Relaxed point defects in Cu2MgIn2S5 (C222)

Each is one defect in a periodic cell, named by the atoms that it adds and removes. Nearby atoms may have rearranged, and its site needn't be the most stable one. Unless it was free, the lattice is the bulk crystal's, which may come from another functional.

One In vacancy (Cu16In15Mg8S40, net moment 2.8 μB), relaxed in r2SCAN:
79
Lattice="0 0 11.1323 -11.094 0 -5.5661 13.8675 -13.9244 16.6984" pbc="T T T"
Mg -5.54 -0.014 -0.006
S -6.991 -1.448 1.338
S -1.451 -1.441 1.326
S -4.005 -4.207 1.377
Cu -2.775 -5.583 2.782
In -5.547 -2.857 2.802
In -0.002 -2.848 2.771
S -1.543 -4.21 4.187
S -9.643 -1.444 4.245
S -4.094 -1.438 4.233
S 1.434 -1.447 4.249
In -0.004 -5.595 5.579
Cu -2.792 -2.823 5.569
Cu 2.772 -2.808 5.569
Mg -5.55 -0.002 5.568
S -4.033 -4.236 6.918
S -1.447 -1.455 6.885
S -7.006 -1.442 6.896
S 1.544 -4.202 6.958
S -1.395 -6.968 7.131
S 4.168 -6.962 7.101
Cu -2.773 -5.538 8.347
In -5.534 -2.845 8.323
Cu 0.043 -8.278 8.395
Cu 2.699 -5.616 8.375
In -0.012 -2.839 8.371
S -4.151 -6.966 9.566
S 1.47 -7.04 9.58
S 6.922 -6.952 9.589
S -1.231 -9.725 9.737
S 4.003 -4.222 9.745
S 1.324 -12.465 9.806
S 4.303 -9.619 9.835
S -1.513 -4.235 9.774
S -4.086 -1.457 9.793
Mg 2.775 -13.903 11.133
Cu 5.491 -11.072 11.058
In -2.752 -8.331 11.133
In 8.3 -8.333 11.131
In 0.115 -5.697 11.073
Cu -2.751 -2.824 11.126
Cu 2.771 -2.835 11.135
Cu 0.056 -11.071 11.207
In 5.431 -5.704 11.193
S 1.245 -9.619 12.43
S 4.224 -12.464 12.462
S 6.778 -9.726 12.529
S 1.542 -4.22 12.528
S -1.376 -6.95 12.675
S 4.076 -7.042 12.69
In 2.71 -10.977 13.801
Mg 5.525 -13.915 13.921
In 8.32 -11.095 13.917
Cu 0.051 -8.414 13.88
Cu 5.504 -8.281 13.873
Cu 2.848 -5.615 13.892
S 1.38 -6.963 15.165
S 1.351 -12.448 15.34
S -1.222 -9.711 15.319
S 4.307 -9.732 15.298
S 4.004 -4.198 15.309
S 6.869 -12.485 15.382
Mg 2.767 -13.884 16.702
Cu 0.019 -11.119 16.695
Cu 5.526 -11.124 16.702
In 2.773 -8.367 16.7
In 5.55 -5.595 16.685
S 9.765 -12.467 18.018
S 4.194 -12.452 18.059
S 1.24 -9.731 18.102
S 6.768 -9.71 18.073
Mg 5.53 -13.908 19.475
Mg 11.11 -13.9 19.487
In 8.319 -11.069 19.479
Cu 5.496 -8.416 19.516
In 2.839 -10.978 19.598
S 6.873 -12.465 20.938
S 9.774 -12.48 23.584
Mg 11.116 -13.914 25.044
